Relaxed structures: F-43m LiZnP(110) on P-43m Cu3NbSe4(110)

2 cells of LiZnP(110) on 1 of Cu3NbSe4(110), with [001] along [001]; the film is strained by −1.2% and −1.2% in the plane and +0.6% along its normal. The learned potential PET-MAD placed the film on the substrate, for up to three pairs of terminations. DFT then relaxed up to 6 Å on each side of the interface, with the rest of the substrate held and the rest of the film rigid, and the same atoms of each slab alone.

The interface (18 Cu, 22 Li, 6 Nb, 22 P, 24 Se and 22 Zn atoms), relaxed in r2SCAN+rVV10:
114
Lattice="5.6223 0 0 0 7.9511 0 0 0 60.48" pbc="T T F"
Se 4.296 0.237 7.078
Cu 3.053 2.118 7.572
Se 1.396 5.998 9.049
Nb 2.812 7.944 9.048
Cu 0.006 0.035 9.096
Se 1.383 2.058 9.187
Cu 2.759 5.951 11.044
Cu 2.852 1.959 11.107
Se 4.225 3.978 11.063
Se 4.208 7.911 11.062
Se 1.397 1.975 13.059
Cu 0 3.976 13.059
Nb 2.811 3.976 13.059
Se 1.397 5.976 13.059
Se 4.226 0 15.035
Cu 2.811 1.988 15.047
Cu 2.811 5.963 15.047
Se 4.226 3.976 15.06
Cu 0 0 17.035
Nb 2.811 0 17.035
Se 1.397 2 17.035
Se 1.397 5.951 17.035
Se 4.226 0 19.035
Cu 2.811 1.988 19.023
Se 4.226 3.976 19.01
Cu 2.811 5.963 19.023
Se 1.397 1.975 21.011
Cu 0 3.976 21.011
Nb 2.811 3.976 21.011
Se 1.397 5.976 21.011
Se 4.226 0 22.986
Cu 2.811 1.988 22.998
Se 4.226 3.976 23.011
Cu 2.811 5.963 22.998
Cu 0 0 24.986
Nb 2.811 0 24.986
Se 1.397 2 24.986
Se 1.397 5.951 24.986
Se 4.22 3.96 26.92
Se 4.226 0.003 26.985
Cu 2.787 1.985 26.975
Cu 2.837 5.951 26.954
Cu 0.035 3.974 28.858
Nb 2.827 3.973 28.94
Se 1.382 5.981 28.908
Se 1.431 2.009 28.969
Se 4.272 4.19 30.905
Cu 2.338 5.649 31.066
Li 2.829 0.08 32.685
Li 2.787 3.784 32.889
P 1.27 1.934 32.975
P 1.313 5.949 33.007
Zn 0.073 3.919 33.218
Zn 0.182 7.93 33.409
Zn 2.627 1.937 34.985
P 4.076 3.932 35.017
Zn 2.689 5.919 34.994
P 4.066 7.91 35.002
Li 5.498 1.971 35.068
Li 5.493 5.899 35.064
Li 2.708 3.931 37.047
P 1.285 5.922 37.048
Li 2.712 7.91 37.047
P 1.285 1.945 37.067
Zn 5.503 3.93 37.059
Zn 5.505 7.912 37.054
Zn 2.685 1.945 39.072
Li 5.512 1.946 39.073
P 4.093 3.932 39.073
Zn 2.685 5.921 39.072
Li 5.512 5.922 39.073
P 4.093 7.908 39.073
P 1.281 1.945 41.097
Li 2.701 3.934 41.096
Zn 5.496 3.933 41.095
P 1.281 5.92 41.097
Li 2.701 7.91 41.096
Zn 5.496 7.909 41.095
Zn 2.685 1.945 43.119
Li 5.512 1.946 43.12
P 4.093 3.932 43.12
Zn 2.685 5.921 43.119
Li 5.512 5.922 43.12
P 4.093 7.908 43.12
P 1.281 1.945 45.144
Li 2.701 3.934 45.144
Zn 5.496 3.933 45.142
P 1.281 5.92 45.144
Li 2.701 7.91 45.144
Zn 5.496 7.909 45.142
Zn 2.685 1.945 47.166
Li 5.512 1.946 47.167
P 4.093 3.932 47.167
Zn 2.685 5.921 47.166
Li 5.512 5.922 47.167
P 4.093 7.908 47.167
P 1.289 1.946 49.166
Li 2.708 3.935 49.182
Zn 5.507 3.934 49.17
P 1.289 5.922 49.166
Li 2.708 7.911 49.182
Zn 5.507 7.909 49.17
Li 5.474 1.949 51.135
Li 5.474 5.925 51.135
Zn 2.641 1.947 51.235
P 4.06 3.936 51.228
Zn 2.641 5.923 51.235
P 4.06 7.912 51.228
Zn 0.215 3.938 52.801
Zn 0.215 7.914 52.801
P 1.308 1.95 53.253
P 1.308 5.926 53.253
Li 2.783 3.939 53.443
Li 2.783 7.915 53.443

The strained slab of F-43m LiZnP(110) alone (22 Li, 22 P and 22 Zn atoms), relaxed in r2SCAN+rVV10:
66
Lattice="5.6223 0 0 0 7.9511 0 0 0 34.56" pbc="T T F"
Li 2.799 3.931 6.917
Li 2.799 7.906 6.916
P 1.298 1.943 7.118
P 1.298 5.918 7.118
Zn 0.213 3.931 7.596
Zn 0.213 7.906 7.596
Zn 2.64 1.943 9.139
Zn 2.64 5.918 9.139
Li 5.479 1.942 9.243
P 4.058 3.93 9.167
Li 5.479 5.918 9.244
P 4.058 7.906 9.167
P 1.281 1.942 11.222
Li 2.707 3.929 11.208
Zn 5.501 3.93 11.225
P 1.281 5.917 11.222
Li 2.707 7.905 11.208
Zn 5.501 7.905 11.225
Zn 2.679 1.941 13.231
Li 5.507 1.942 13.232
P 4.087 3.928 13.232
Zn 2.679 5.916 13.231
Li 5.507 5.918 13.232
P 4.087 7.904 13.232
P 1.276 1.94 15.255
Li 2.696 3.93 15.255
Zn 5.49 3.929 15.254
P 1.276 5.916 15.255
Li 2.696 7.905 15.255
Zn 5.49 7.904 15.254
Zn 2.679 1.941 17.278
Li 5.507 1.942 17.279
P 4.087 3.928 17.279
Zn 2.679 5.916 17.278
Li 5.507 5.918 17.279
P 4.087 7.904 17.279
P 1.276 1.94 19.302
Li 2.696 3.93 19.302
Zn 5.49 3.929 19.301
P 1.276 5.916 19.302
Li 2.696 7.905 19.302
Zn 5.49 7.904 19.301
Zn 2.679 1.941 21.325
Li 5.507 1.942 21.326
P 4.087 3.928 21.326
Zn 2.679 5.916 21.325
Li 5.507 5.918 21.326
P 4.087 7.904 21.326
P 1.283 1.942 23.325
Li 2.703 3.931 23.34
Zn 5.502 3.929 23.329
P 1.283 5.918 23.325
Li 2.703 7.906 23.34
Zn 5.502 7.905 23.329
Li 5.468 1.945 25.294
Li 5.468 5.92 25.294
Zn 2.635 1.943 25.393
P 4.055 3.932 25.387
Zn 2.635 5.918 25.393
P 4.055 7.907 25.387
Zn 0.209 3.934 26.96
Zn 0.209 7.909 26.96
P 1.303 1.946 27.412
P 1.303 5.921 27.412
Li 2.777 3.935 27.601
Li 2.777 7.911 27.601
